Relaxed structures: amorphous SiO2/HfO2 with an oxide layer of 50% Ag and 50% Nd

Each slab has the added oxide between SiO2 below and HfO2 above. Learned potentials melted, quenched and relaxed it. DFT then relaxed only its middle, for up to 12 steps.

A slab (Ag4Hf24Nd4O104Si24), relaxed in r2SCAN:
160
Lattice="10.5 0 0 0 10.5 0 0 0 29" pbc="T T F"
O 7.792 6.409 5.387
O 9.318 0.576 5.501
O 6.5 4.325 5.54
O 5.131 6.697 5.495
O 0.735 9.336 5.525
O 4.4 3.028 5.577
O 9.634 3.344 5.671
O 7.236 1.981 5.826
O 1.735 3.892 5.762
O 2.828 7.731 5.784
O 10.344 5.91 5.878
Si 6.416 5.857 5.962
Si 5.953 2.95 6.142
O 9.013 8.357 6.141
Si 8.843 1.992 6.161
Si 9.833 9.723 6.237
Si 0.259 4.372 6.282
Si 9.035 6.769 6.343
Si 2.049 9.017 6.382
Si 3.193 3.701 6.49
O 2.794 10.474 6.49
Si 3.943 6.858 6.598
O 3.531 5.275 6.971
O 3.059 2.506 7.613
O 6.294 5.914 7.591
O 9.304 1.963 7.73
O 5.747 2.725 7.731
Si 2.815 0.906 7.842
O 4.352 7.884 7.834
O 9.842 10.011 7.837
O 0.318 4.396 7.909
O 8.743 6.346 7.915
O 1.593 8.544 7.865
O 1.346 0.961 8.533
Si 10.226 0.905 8.564
O 3.918 0.04 8.727
Si 7.461 5.685 8.693
O 7.516 4.09 9.01
Si 4.14 8.911 9.088
Si 6.232 3.094 9.219
Si 0.946 5.004 9.305
O 0.847 6.618 9.375
Si 1.401 8.117 9.4
O 2.51 4.69 9.677
O 4.97 3.788 9.922
O 7.095 6.511 10.037
O 2.897 8.358 9.989
O 5.455 8.64 9.972
O 9.767 1.133 10.072
O 6.616 1.774 10.083
O 0.443 9.043 10.316
O 10.441 4.393 10.404
Si 3.857 4.737 10.637
O 4.555 6.216 10.719
Si 5.822 7.241 10.75
Si 9.725 1.36 11.644
Si 6.785 1.34 11.651
O 6.889 10.24 11.85
Si 0.72 9.496 11.871
Si 10.423 4.145 12.007
O 8.27 1.877 12.126
O 3.53 4.072 12.056
O 2.06 10.322 12.122
O 0.21 2.515 12.18
O 6.224 7.737 12.242
Nd 3.52 1.641 12.446
O 9.951 10.434 12.354
O 5.785 2.047 12.654
O 8.998 4.575 12.654
O 1.079 4.94 12.74
O 0.726 8.227 12.846
Si 6.073 9.26 12.894
Ag 9.75 6.658 13.022
O 4.554 9.765 12.962
O 3.866 6.368 13.697
Nd 2.873 8.39 13.824
Hf 2.619 4.795 14.021
O 2.716 2.708 14.141
Ag 8.916 9.011 14.202
Nd 8.124 3.188 14.261
O 6.727 9.227 14.387
Ag 5.431 5.393 14.597
O 1.498 6.491 14.848
Ag 2.829 1.062 15.405
O 6.457 3.897 15.544
O 9.68 3.559 15.662
O 10.157 8.147 15.809
O 3.322 9.536 15.824
O 2.94 4.572 16.006
Si 0.608 6.865 16.097
Nd 6.443 9.037 16.75
O 0.057 5.677 17.063
O 8.351 10.343 17.168
O 4.567 2.331 17.396
O 8.046 2.394 17.429
O 1.432 7.564 17.384
Hf 6.348 3.566 17.487
O 8.133 7.752 17.51
O 4.525 7.891 17.54
O 1.026 10.242 17.494
O 1.14 2.78 17.649
Hf 9.697 3.769 17.617
Hf 3.025 3.736 17.711
Hf 2.795 9.042 17.674
Hf 9.777 9.12 17.713
O 7.801 4.898 17.914
O 4.952 4.864 18.131
O 6.175 0.008 18.619
Hf 8.073 1.053 18.921
O 3.054 0.028 18.958
Hf 1.045 1.213 18.984
O 2.633 5.269 18.952
Hf 8.203 6.471 19.025
Hf 4.459 6.566 19.032
Hf 4.657 1.228 19.104
Hf 0.967 6.327 19.066
O 9.783 10.466 19.291
O 9.78 2.436 19.392
O 9.899 5.147 19.359
O 9.904 7.78 19.399
O 2.875 2.473 19.53
O 6.354 2.501 19.477
O 6.337 7.268 19.507
O 2.776 7.782 19.513
O 1.082 6.554 21.144
O 4.582 6.555 21.144
O 8.083 6.555 21.145
O 1.082 1.302 21.152
O 4.579 1.303 21.152
O 8.08 1.304 21.153
O 1.082 3.829 21.342
O 4.579 3.829 21.339
O 8.08 3.831 21.341
O 1.081 9.081 21.341
O 4.587 9.082 21.34
O 8.085 9.083 21.338
Hf 2.83 2.712 21.634
Hf 6.329 2.715 21.631
Hf 9.83 2.714 21.633
Hf 2.834 7.966 21.624
Hf 6.335 7.966 21.625
Hf 9.832 7.966 21.627
Hf 1.082 0.049 22.735
Hf 4.584 0.05 22.734
Hf 8.084 0.05 22.735
Hf 1.083 5.302 22.729
Hf 4.581 5.302 22.727
Hf 8.082 5.303 22.729
O 2.829 1.342 23.11
O 6.327 1.347 23.107
O 9.834 1.345 23.107
O 2.83 6.595 23.097
O 6.332 6.597 23.099
O 9.834 6.595 23.101
O 2.832 4.152 23.159
O 6.329 4.157 23.153
O 9.831 4.154 23.156
O 2.834 9.4 23.154
O 6.337 9.403 23.156
O 9.83 9.401 23.159

A slab (Ag4Hf24Nd4O104Si24), relaxed in r2SCAN:
160
Lattice="10.5 0 0 0 10.5 0 0 0 29" pbc="T T F"
O 3.676 7.601 5.206
O 3.082 10.198 5.339
O 5.307 5.463 5.421
O 2.122 2.226 5.502
O 2.661 4.949 5.496
O 0.123 4.007 5.697
O 5.762 9.239 5.712
Si 3.829 6.07 5.803
O 0.396 0.261 5.93
O 7.292 7.121 5.946
Si 4.127 9.036 5.884
O 7.866 4.524 5.954
O 8.358 9.813 6.009
Si 1.979 0.696 6.078
O 8.884 2.026 6.055
Si 1.704 3.715 6.059
Si 6.698 5.622 6.301
Si 9.169 3.607 6.379
Si 7.172 8.71 6.378
Si 9.377 0.523 6.508
O 3.804 6.419 7.385
O 4.008 9.13 7.501
O 2.336 0.606 7.673
O 1.901 3.538 7.661
O 6.119 5.39 7.853
O 9.402 3.874 7.965
O 7.287 8.563 8.012
O 9.405 0.626 8.134
O 8.967 6.445 8.248
Si 3.455 10.267 8.496
Si 4.685 5.792 8.576
Si 9.754 5.168 8.869
O 0.86 5.498 8.922
Si 8.414 7.812 8.923
O 4.608 0.813 9.019
Si 2.047 4.329 9.031
O 3.629 4.699 9.173
O 9.326 9.033 9.455
Si 8.89 0.134 9.55
O 7.372 0.779 9.699
O 4.92 6.837 9.744
O 2.846 9.44 9.741
Si 5.795 0.734 10.193
O 1.804 3.283 10.238
O 7.491 7.498 10.254
O 9.373 4.826 10.411
O 9.807 0.698 10.745
O 5.832 9.733 10.858
O 5.415 2.124 11.098
Si 4.513 6.58 11.288
Si 2.625 8.925 11.258
O 3.005 7.27 11.442
Si 6.707 8.412 11.39
O 4.644 4.979 11.594
O 1.039 9.223 11.573
Si 1.736 2.907 11.807
Si 0.284 0.156 11.928
Si 4.835 3.39 12.023
Si 9.78 4.92 11.997
O 1.402 1.353 12.11
O 5.608 7.414 12.118
O 3.488 9.699 12.322
O 0.546 3.881 12.373
O 10.276 6.388 12.408
O 3.271 3.03 12.463
O 7.786 8.849 12.461
O 8.399 4.519 12.781
O 5.915 3.519 13.249
O 9.991 10.374 13.264
Ag 1.77 6.302 13.413
Ag 7.811 0.48 13.608
Nd 9.483 8.153 13.774
Si 7.306 4.149 13.919
Nd 3.502 0.021 14.327
O 5.782 0.172 14.573
O 7.935 2.857 14.733
O 6.91 5.324 14.962
O 9.557 6.343 15.3
O 1.597 9.339 15.353
O 10.377 3.603 15.51
Ag 4.676 5.492 15.466
O 2.469 6.11 15.466
O 7.844 8.306 15.467
O 9.842 1.137 15.599
Ag 5.671 1.974 15.719
O 4.231 8.726 15.662
Si 9.18 2.575 15.793
O 2.553 1.512 16.037
Hf 6.16 9.236 16.081
Hf 0.49 5.328 16.236
Hf 0.863 0.297 16.55
Hf 7.889 6.548 16.614
Hf 2.661 7.853 16.602
O 0.771 7.214 17.121
O 8.419 2.577 17.271
O 4.974 3.185 17.333
O 6.188 7.677 17.334
O 6.094 0.049 17.527
Hf 3.015 2.623 17.63
O 9.45 5.087 17.558
O 9.783 9.991 17.624
O 1.969 4.362 17.683
O 6.616 5.317 17.686
O 1.969 9.372 17.923
Hf 6.837 3.423 18.211
O 1.289 1.444 18.333
O 3.314 6.884 18.331
O 8.713 7.292 18.527
Hf 10.459 8.333 18.564
O 3.817 1.438 19.074
Nd 9.04 0.875 19.32
Nd 5.451 6.559 19.261
Hf 2.169 5.5 19.421
Hf 2.34 0.08 19.516
Hf 5.707 0.281 19.452
O 6.886 1.913 19.498
Hf 9.392 5.534 19.514
O 0.576 6.843 19.774
O 7.633 4.485 19.882
O 3.927 4.687 19.909
O 0.459 4.315 19.974
O 4.065 9.522 19.963
O 0.444 9.766 20.018
O 7.404 9.775 19.955
O 2.225 0.405 21.617
O 5.725 0.408 21.611
O 9.216 0.407 21.614
O 2.227 5.657 21.622
O 5.729 5.66 21.623
O 9.218 5.658 21.625
O 2.229 3.128 21.81
O 5.726 3.131 21.816
O 9.224 3.131 21.813
O 2.228 8.378 21.813
O 5.731 8.377 21.816
O 9.227 8.377 21.813
Hf 0.477 4.244 22.102
Hf 3.978 4.244 22.104
Hf 7.475 4.248 22.107
Hf 0.476 9.493 22.098
Hf 3.98 9.492 22.097
Hf 7.477 9.494 22.097
Hf 2.227 1.655 23.2
Hf 5.725 1.653 23.2
Hf 9.223 1.657 23.199
Hf 2.228 6.907 23.205
Hf 5.729 6.907 23.21
Hf 9.226 6.908 23.209
O 0.469 0.36 23.57
O 3.979 0.358 23.57
O 7.472 0.361 23.571
O 0.478 2.801 23.622
O 3.974 2.8 23.629
O 7.475 2.803 23.629
O 0.478 5.611 23.577
O 3.977 5.61 23.579
O 7.474 5.611 23.587
O 0.478 8.053 23.628
O 3.978 8.052 23.627
O 7.48 8.056 23.632

A slab (Ag4Hf24Nd4O104Si24), relaxed in r2SCAN:
160
Lattice="10.5 0 0 0 10.5 0 0 0 29" pbc="T T F"
O 2.317 4.683 5.381
O 10.159 4.002 5.544
O 4.77 3.497 5.575
O 4.715 6.122 5.652
O 7.372 3.883 5.934
Si 3.841 4.795 5.974
O 1.594 2.268 6.155
Si 1.159 3.825 6.17
O 6.919 7.622 6.186
O 6.469 1.469 6.407
O 2.811 0.039 6.528
Si 6.066 3.047 6.458
Si 8.874 3.632 6.495
O 8.157 9.908 6.528
Si 5.41 7.195 6.662
O 4.389 8.449 6.73
O 8.982 2.022 6.789
O 9.612 7.793 6.942
Si 7.846 0.887 7.085
Si 8.081 8.376 7.07
Si 2.26 1.358 7.304
Si 3.17 9.232 7.421
O 3.602 4.779 7.573
O 1.856 8.238 7.588
O 1.033 4.197 7.757
O 8.996 4.578 7.818
O 5.712 3.369 8.03
O 3.384 2.216 8.116
Si 0.318 7.854 8.063
O 5.585 6.609 8.177
O 1.217 0.791 8.407
Si 4.162 3.597 8.515
O 7.567 8.204 8.629
O 7.768 0.681 8.67
Si 10.361 4.846 8.671
O 0.245 6.421 8.837
O 3.718 9.927 8.797
O 10.392 9.069 9.039
Si 6.386 7.399 9.364
Si 0.637 10.403 9.633
O 5.548 0.862 9.953
Si 7.112 1.226 10.025
O 4.056 4.167 9.992
O 10.002 4.172 10.115
O 5.497 8.547 10.06
Si 4.712 9.963 10.085
O 7.602 2.783 10.202
O 10.051 0.876 10.36
O 6.942 6.397 10.489
O 1.623 10.011 10.827
Si 8.807 3.503 11.007
Ag 2.2 7.971 11.088
O 7.698 0.439 11.329
O 2.022 3.173 11.261
Si 3.149 4.291 11.353
O 2.543 5.816 11.625
O 4.098 9.972 11.569
Si 9.211 0.762 11.757
O 8.259 4.645 11.995
Si 7.512 6.126 11.993
Ag 0.284 6.223 12.035
O 9.358 2.424 12.148
O 8.712 7.077 12.417
O 4.312 3.982 12.476
Nd 1.466 1.491 12.591
O 9.943 0.016 12.924
O 6.176 5.836 12.93
Si 4.41 10.328 13.142
O 3.733 1.319 13.327
Ag 3.649 7.082 13.281
Si 5.51 4.412 13.491
O 5.908 10.143 13.576
O 6.596 3.251 13.735
Ag 9.954 8.292 13.841
O 1.774 3.369 14.047
O 3.402 9.274 13.967
Nd 8.603 3.612 14.576
Hf 3.347 2.689 14.847
O 4.613 4.533 14.86
O 1.841 1.107 15.199
O 7.893 8.204 15.207
Nd 7.296 10.448 15.308
O 9.073 1.541 15.374
O 7.489 5.451 15.416
O 0.802 8.552 15.603
Hf 2.334 9.786 15.643
O 4.924 1.211 15.826
Si 7.861 6.868 16.052
O 3.687 3.099 16.927
Hf 10.225 1.459 17.018
O 9.199 6.653 17.042
O 9.042 3.567 17.053
Nd 5.296 5.021 17.103
O 3.639 9.615 17.142
O 9.191 10.051 17.16
Si 4.872 1.908 17.268
O 4.044 6.933 17.312
O 6.729 7.031 17.288
O 6.497 10.034 17.447
O 6.231 2.811 17.488
O 1.051 3.131 17.46
O 1.185 10.346 17.45
O 1.177 6.585 17.576
Hf 0.082 8.472 17.593
Hf 0.003 4.891 17.828
Hf 5.197 8.491 17.924
O 4.061 1.361 18.595
O 9.161 1.526 18.711
Hf 2.58 3.148 18.859
Hf 7.791 3.121 18.878
O 3.773 4.858 18.886
Hf 2.753 6.64 18.9
Hf 2.652 10.206 18.948
Hf 7.945 10.216 18.878
Hf 7.975 6.678 19.025
O 9.136 8.365 19.059
O 6.669 4.959 19.229
O 9.173 4.997 19.244
O 1.37 8.503 19.268
O 1.347 4.823 19.407
O 6.624 8.377 19.449
O 3.901 8.461 19.407
O 1.598 1.417 19.472
O 6.82 1.388 19.498
O 2.578 3.166 21.055
O 7.829 3.163 21.058
O 2.574 6.673 21.052
O 7.826 6.662 21.057
O 2.58 10.164 21.05
O 7.831 10.157 21.058
O 0.053 3.166 21.246
O 0.049 6.667 21.246
O 5.301 6.664 21.249
O 0.054 10.165 21.245
O 5.305 3.164 21.252
O 5.306 10.164 21.251
Hf 1.171 1.415 21.535
Hf 6.42 1.413 21.544
Hf 1.167 4.918 21.537
Hf 6.417 4.916 21.542
Hf 1.169 8.416 21.534
Hf 6.419 8.414 21.542
Hf 3.833 3.163 22.639
Hf 9.085 3.163 22.639
Hf 3.83 6.666 22.637
Hf 9.083 6.664 22.638
Hf 3.833 10.163 22.636
Hf 9.088 10.161 22.638
O 2.542 1.417 23.007
O 7.794 1.416 23.013
O 2.538 4.92 23.008
O 7.792 4.916 23.012
O 2.541 8.42 23.008
O 7.792 8.413 23.015
O 4.982 1.413 23.064
O 10.234 1.413 23.059
O 4.979 4.915 23.065
O 10.232 4.915 23.061
O 4.981 8.412 23.064
O 10.234 8.415 23.061

A slab (Ag4Hf24Nd4O104Si24), relaxed in r2SCAN:
160
Lattice="10.5 0 0 0 10.5 0 0 0 29" pbc="T T F"
O 1.498 8.148 5.254
O 4.139 8.991 5.384
O 9.318 9.075 5.356
O 6.758 9.815 5.623
O 3.448 6.298 5.674
Si 2.994 7.885 5.857
Si 0.307 8.926 6.045
O 0.81 10.486 6.149
Si 5.265 9.789 6.31
Si 8.231 9.89 6.282
O 5.073 0.924 6.484
O 8.931 0.849 6.674
O 4.364 3.748 6.715
O 0.397 2.699 6.926
Si 3.603 5.219 6.935
Si 0.012 1.104 7.037
Si 4.455 2.186 7.321
O 2.082 4.79 7.365
O 2.952 1.601 7.52
O 2.825 8.132 7.465
O 10.45 8.149 7.464
O 5.263 8.869 7.687
O 8.076 9.159 7.715
Si 1.056 3.74 8.035
O 4.382 6.175 8.043
O 8.307 6.559 8.135
Si 4.171 7.804 8.323
Si 9.045 8.014 8.293
O 0.596 0.721 8.535
O 5.297 2.321 8.72
O 6.665 4.502 8.835
O 10.365 4.466 8.842
Si 2.056 1.378 8.853
O 1.801 2.939 9.225
Si 7.585 5.735 9.376
Si 6.315 3.122 9.619
O 7.559 2.096 9.765
O 4.344 8.072 9.898
O 9.166 8.349 9.916
O 2.87 0.712 10.056
O 6.579 6.705 10.156
Si 10.012 4.254 10.39
O 8.624 5.111 10.501
O 9.836 2.663 10.74
Si 5.706 7.901 10.816
O 6.77 9.146 10.874
Si 8.514 1.785 11.02
O 5.718 3.361 11.125
Si 8.384 9.114 11.146
O 8.813 0.204 11.193
O 0.739 4.734 11.313
Si 2.566 0.926 11.649
O 2.242 2.513 11.941
O 1.416 10.395 12.048
O 5.189 7.579 12.278
O 7.823 2.412 12.37
Ag 3.657 6.247 12.429
O 3.948 0.526 12.45
Si 1.428 3.82 12.508
Si 6.385 3.175 12.599
O 8.677 8.402 12.598
Ag 10.423 1.008 13.136
O 2.372 4.884 13.315
Ag 1.114 8.653 13.252
O 6.404 4.526 13.416
O 0.217 3.367 13.465
O 5.708 2.056 13.614
Si 4.431 1.058 13.889
Ag 6.061 8.573 14.023
Si 8.849 7.83 14.195
O 10.341 7.178 14.297
O 3.243 1.938 14.546
O 8.012 6.44 14.51
O 5.073 0.013 14.941
Nd 9.94 4.916 14.921
O 9.368 0.904 15.015
O 8.249 8.947 15.206
Hf 6.469 5.317 15.299
O 5.095 6.851 15.339
Nd 7.201 1.179 15.443
Nd 3.11 5.728 15.419
O 8.048 3.862 15.705
O 0.859 9.368 15.662
Si 2.354 2.32 15.792
O 1.619 3.791 15.811
O 4.8 4.172 15.753
Si 0.026 0.223 15.86
O 1.176 1.315 16.036
Nd 4.873 8.753 16.923
O 2.756 7.448 17.059
O 3.158 2.355 17.226
O 6.79 10.321 17.303
O 6.563 2.425 17.381
O 10.121 5.092 17.403
O 6.85 7.611 17.354
O 9.876 10.467 17.367
O 6.541 5.026 17.488
O 10.061 7.821 17.52
O 3.024 10.101 17.503
O 9.993 2.621 17.632
O 3.048 4.89 17.689
Hf 1.387 8.85 17.651
Hf 4.842 3.711 17.789
Hf 8.269 3.68 17.84
Hf 8.332 8.86 17.759
Hf 1.212 3.722 17.947
O 4.772 7.444 18.932
Hf 3.124 0.912 18.994
Hf 6.509 0.988 19.011
Hf 3.093 6.389 19.046
Hf 6.561 6.424 19.018
Hf 10.065 6.42 19.029
Hf 10.035 1.129 19.076
O 1.405 2.178 19.213
O 4.771 2.195 19.15
O 1.381 7.471 19.244
O 8.215 2.195 19.286
O 8.334 4.967 19.424
O 8.324 7.503 19.356
O 1.211 10.159 19.378
O 8.338 10.16 19.441
O 4.876 4.944 19.474
O 1.221 4.962 19.509
O 4.868 10.216 19.467
O 3.051 0.826 21.131
O 6.571 0.828 21.136
O 10.066 0.833 21.136
O 3.067 6.079 21.134
O 6.549 6.081 21.136
O 10.067 6.083 21.131
O 3.06 3.55 21.317
O 6.555 3.555 21.323
O 10.061 3.56 21.334
O 3.064 8.802 21.325
O 6.567 8.806 21.333
O 10.066 8.806 21.323
Hf 1.314 4.673 21.614
Hf 4.806 4.675 21.619
Hf 8.308 4.67 21.616
Hf 1.315 9.923 21.616
Hf 4.814 9.917 21.615
Hf 8.318 9.924 21.622
Hf 3.058 2.086 22.712
Hf 6.559 2.089 22.714
Hf 10.062 2.087 22.72
Hf 3.063 7.335 22.718
Hf 6.562 7.335 22.72
Hf 10.066 7.339 22.714
O 1.31 0.795 23.092
O 4.808 0.795 23.078
O 8.316 0.796 23.093
O 1.315 3.237 23.143
O 4.806 3.235 23.143
O 8.304 3.236 23.142
O 1.315 6.045 23.086
O 4.808 6.043 23.096
O 8.311 6.045 23.082
O 1.313 8.487 23.144
O 4.812 8.485 23.145
O 8.318 8.485 23.145

A slab (Ag4Hf24Nd4O104Si24), relaxed in r2SCAN:
160
Lattice="10.5 0 0 0 10.5 0 0 0 29" pbc="T T F"
O 9.98 6.447 5.15
O 8.835 9.25 5.171
O 1.002 4.284 5.496
O 8.344 1.584 5.577
Si 9.176 7.733 5.788
O 3.7 4.014 5.913
O 8.813 4.104 5.891
O 5.351 8.254 5.944
O 4.013 0.08 5.952
O 2.123 1.965 6.017
Si 10.143 5.045 5.99
O 7.734 7.048 5.981
Si 8.335 0.041 6.1
O 6.27 3.27 6.162
Si 2.203 3.553 6.322
Si 7.845 2.907 6.413
O 1.362 9.98 6.375
O 6.756 10.362 6.439
O 5.545 5.747 6.532
Si 2.582 0.539 6.604
Si 5.262 9.753 6.568
Si 5.084 4.227 6.73
Si 6.294 7.138 6.662
O 10.095 8.07 7.085
O 9.394 0.018 7.355
Si 0.196 9.522 7.441
O 10.331 5.324 7.593
O 1.98 3.914 7.91
O 7.871 2.614 8.028
O 2.798 0.661 8.203
O 6.611 7.559 8.209
O 4.989 9.603 8.155
O 4.756 4.007 8.299
Si 0.583 4.335 8.639
O 10.26 2.956 8.812
O 0.914 9.46 8.889
Si 5.95 8.716 9.123
Si 8.827 2.402 9.336
Si 2.033 10.491 9.429
O 7.16 9.612 9.61
O 8.981 0.904 9.886
Si 4.564 3.931 9.915
O 0.903 5.141 10.018
O 3.17 9.743 10.242
O 3.893 2.512 10.341
O 5.101 8.051 10.344
O 1.521 1.187 10.373
O 3.541 5.052 10.462
O 2.497 7.314 10.61
O 8.392 3.257 10.655
O 5.965 4.2 10.702
Si 8.241 10.185 10.661
Si 2.158 5.747 10.919
Si 3.631 8.397 10.934
Si 2.636 1.995 11.242
O 9.203 9.047 11.219
Si 7.287 4.01 11.63
O 7.329 0.315 11.855
O 1.847 3.14 12.011
O 8.15 5.272 12.163
O 3.233 0.979 12.337
O 1.662 5.729 12.448
O 3.744 8.787 12.522
Nd 8.892 7.496 12.763
O 6.884 3.037 12.9
Nd 10.423 4.102 12.925
Si 3.804 10.284 13.211
Si 6.868 10.35 13.329
O 7.057 8.762 13.549
O 5.303 0.201 13.586
Ag 2.991 3.631 13.797
Ag 3.506 6.35 13.872
O 7.639 0.9 14.341
Si 7.342 2.517 14.387
O 10.167 5.769 14.408
O 5.556 5.546 14.542
O 2.83 10.269 14.523
O 9.408 8.415 14.734
O 8.617 3.393 14.803
O 0.667 3.188 14.937
O 1.931 7.875 15.371
O 4.556 8.572 15.529
O 6.24 2.695 15.595
Nd 6.521 7.475 15.58
Si 3.037 9.016 15.63
Hf 0.014 7.246 15.765
O 3.394 3.42 15.891
Hf 5.093 4.329 16.051
Hf 9.919 4.24 16.169
Nd 1.941 1.73 16.321
O 8.739 6.141 16.492
O 0.917 5.525 16.802
O 5.164 6.175 16.949
O 2.651 9.914 16.935
Ag 5.814 1.181 17.242
O 0.136 2.752 17.541
Ag 8.973 1.226 17.835
O 7.127 7.834 17.902
O 10.464 7.851 17.853
O 8.428 4.117 18.102
O 5.193 3.894 18.158
O 3.284 1.544 18.265
O 3.25 7.728 18.36
Hf 8.464 6.282 18.486
Hf 1.539 6.469 18.524
Hf 4.768 6.295 18.813
Hf 3.268 9.792 18.831
O 5.358 10.171 18.751
O 3.05 5.14 19.044
O 8.618 10.1 19.156
O 10.335 5.42 19.255
Hf 3.492 3.126 19.428
O 6.733 5.569 19.421
O 1.411 10.23 19.355
Hf 10.254 3.469 19.497
Hf 6.844 3.606 19.503
Hf 6.88 9.028 19.498
Hf 10.355 9.049 19.592
O 1.559 2.749 20.021
O 5.238 2.456 20.139
O 8.549 2.542 20.08
O 1.28 7.605 20.121
O 8.629 7.674 20.054
O 5.305 7.755 20.073
O 3.352 3.732 21.701
O 6.856 3.737 21.703
O 10.353 3.733 21.697
O 3.367 8.986 21.708
O 6.862 8.988 21.713
O 10.358 8.983 21.71
O 3.358 1.21 21.898
O 6.858 1.213 21.904
O 10.358 1.209 21.892
O 3.358 6.463 21.895
O 6.858 6.463 21.903
O 10.358 6.462 21.896
Hf 1.607 2.327 22.182
Hf 5.107 2.328 22.189
Hf 8.609 2.328 22.185
Hf 1.609 7.578 22.19
Hf 5.109 7.58 22.195
Hf 8.609 7.582 22.195
Hf 3.354 4.992 23.282
Hf 6.856 4.993 23.287
Hf 10.356 4.992 23.28
Hf 3.359 10.244 23.29
Hf 6.859 10.245 23.294
Hf 10.36 10.246 23.288
O 1.606 0.896 23.713
O 5.106 0.895 23.718
O 8.613 0.896 23.715
O 1.605 3.703 23.651
O 5.105 3.702 23.656
O 8.607 3.704 23.654
O 1.607 6.142 23.711
O 5.104 6.142 23.718
O 8.609 6.143 23.715
O 1.611 8.954 23.659
O 5.11 8.956 23.664
O 8.61 8.955 23.667

A slab (Ag4Hf24Nd4O104Si24), relaxed in r2SCAN:
160
Lattice="10.5 0 0 0 10.5 0 0 0 29" pbc="T T F"
O 10.209 9.089 5.439
O 7.659 10.104 5.429
O 9.969 1.146 5.526
O 5.818 1.536 5.544
O 5.078 9.391 5.504
O 4.571 6.675 5.62
O 2.568 8.235 5.639
O 1.618 2.688 5.789
Si 6.171 0 6.005
O 4.926 4.071 5.991
O 2.42 5.132 6.03
Si 9.177 10.267 5.959
Si 4.148 8.184 6.093
O 7.561 3.459 6.178
Si 1.2 8.951 6.153
O 1.77 10.483 6.165
Si 0.911 1.338 6.295
Si 6.017 2.934 6.383
Si 4.015 5.354 6.408
Si 1.333 4.062 6.624
O 10.188 4.301 6.631
Si 8.727 3.839 7.268
O 0.701 8.116 7.457
O 6.209 0.022 7.635
O 9.097 10.41 7.599
O 4.386 8.223 7.716
O 0.667 1.459 7.895
O 5.759 2.565 7.954
O 4.184 5.686 8.017
O 1.819 3.884 8.145
O 8.077 5.046 8.129
O 8.884 2.545 8.241
Si 9.695 1.157 8.485
Si 5.887 1.155 8.745
Si 4.749 7.035 8.776
O 1.904 6.486 9.045
O 6.361 6.863 8.986
Si 0.97 7.788 8.992
Si 1.872 4.885 9.44
Si 7.079 5.456 9.382
O 9.993 7.302 9.621
O 1.395 9.211 9.604
O 4.569 0.938 9.678
O 7.112 1.01 9.84
O 9.995 0.576 9.967
O 5.837 4.635 10.039
O 0.35 4.769 10.077
O 2.134 1.183 10.306
O 4.252 6.851 10.288
O 3.115 4.535 10.405
Si 1.012 0.041 10.461
O 8.238 5.455 10.543
Si 9.794 5.918 10.513
Nd 7.873 9.211 10.669
Si 4.496 5.313 10.899
Si 3.61 0.946 11.004
Ag 7.498 2.532 11.546
O 6.903 7.604 11.599
O 1.928 7.76 11.938
O 3.587 10.074 11.854
O 10.027 6.356 12.027
O 0.784 10.244 11.996
O 3.893 2.11 12.128
O 4.953 5.28 12.406
O 8.777 9.428 12.611
Ag 9.631 1.076 12.735
Si 1.001 6.71 12.677
O 1.735 5.303 12.914
Nd 7.03 6.025 13.065
Hf 2.221 9.406 13.205
O 8.249 3.936 13.276
Si 3.607 2.071 13.758
O 0.3 3.389 14.03
O 0.463 7.487 13.98
O 2.54 0.878 14.159
O 2.918 3.447 14.295
Si 1.595 4.394 14.261
Hf 9.271 8.767 14.405
O 4.995 1.779 14.548
Si 9.218 3.43 14.478
O 8.84 1.84 14.71
O 0.568 9.931 14.664
O 2.962 8.323 14.768
O 7.964 7.229 14.885
O 8.031 9.996 15.385
O 1.345 5.404 15.479
O 9.127 4.08 15.943
Hf 1.433 7.534 15.87
Si 8.5 0.887 16.003
Ag 4.752 7.761 16.02
Hf 1.384 0.729 16.067
O 10.036 7.979 16.296
Hf 5.177 1.155 16.429
O 3.23 1.194 16.771
O 9.852 0.679 16.886
O 7.294 1.575 16.875
Hf 8.296 7.23 16.997
O 1.115 2.623 17.095
O 5.53 9.807 17.09
O 1.732 9.511 17.151
O 6.313 6.55 17.282
O 2.345 6.71 17.377
Hf 10.172 3.951 17.691
O 5.191 2.578 17.866
O 9.302 5.796 17.94
O 8.337 8.83 18.269
O 8.961 2.718 18.645
Nd 2.937 2.522 18.726
Hf 6.961 2.58 18.81
O 3.892 4.944 19.015
O 4.053 7.978 19.049
Hf 2.47 9.462 19.003
Hf 5.6 9.469 19.044
Nd 9.419 0.111 19.142
Hf 2.292 6.094 19.142
Hf 5.548 6.085 19.053
O 4.007 0.223 19.203
O 1.196 4.41 19.297
O 1.311 0.598 19.568
O 6.884 0.709 19.604
O 6.625 4.42 19.592
O 1.37 7.865 19.716
Ag 9.208 7.246 19.767
O 6.518 7.745 19.75
O 5.172 2.558 21.299
O 10.421 2.556 21.295
O 5.175 6.056 21.298
O 10.427 6.059 21.297
O 5.175 9.559 21.299
O 10.424 9.56 21.298
O 2.45 2.558 21.497
O 7.701 2.557 21.494
O 2.454 6.056 21.495
O 7.703 6.057 21.492
O 2.453 9.558 21.495
O 7.702 9.557 21.502
Hf 1.339 0.806 21.78
Hf 6.59 0.807 21.784
Hf 1.34 4.307 21.782
Hf 6.589 4.307 21.781
Hf 1.341 7.807 21.781
Hf 6.591 7.807 21.783
Hf 3.925 2.557 22.886
Hf 9.176 2.556 22.882
Hf 3.927 6.056 22.885
Hf 9.176 6.056 22.883
Hf 3.927 9.557 22.884
Hf 9.179 9.556 22.886
O 2.781 0.807 23.308
O 5.223 0.809 23.257
O 8.033 0.809 23.31
O 10.475 0.808 23.255
O 2.78 4.308 23.31
O 5.222 4.306 23.255
O 8.031 4.307 23.305
O 10.472 4.307 23.252
O 2.783 7.808 23.307
O 5.224 7.805 23.255
O 8.033 7.804 23.309
O 10.474 7.808 23.253
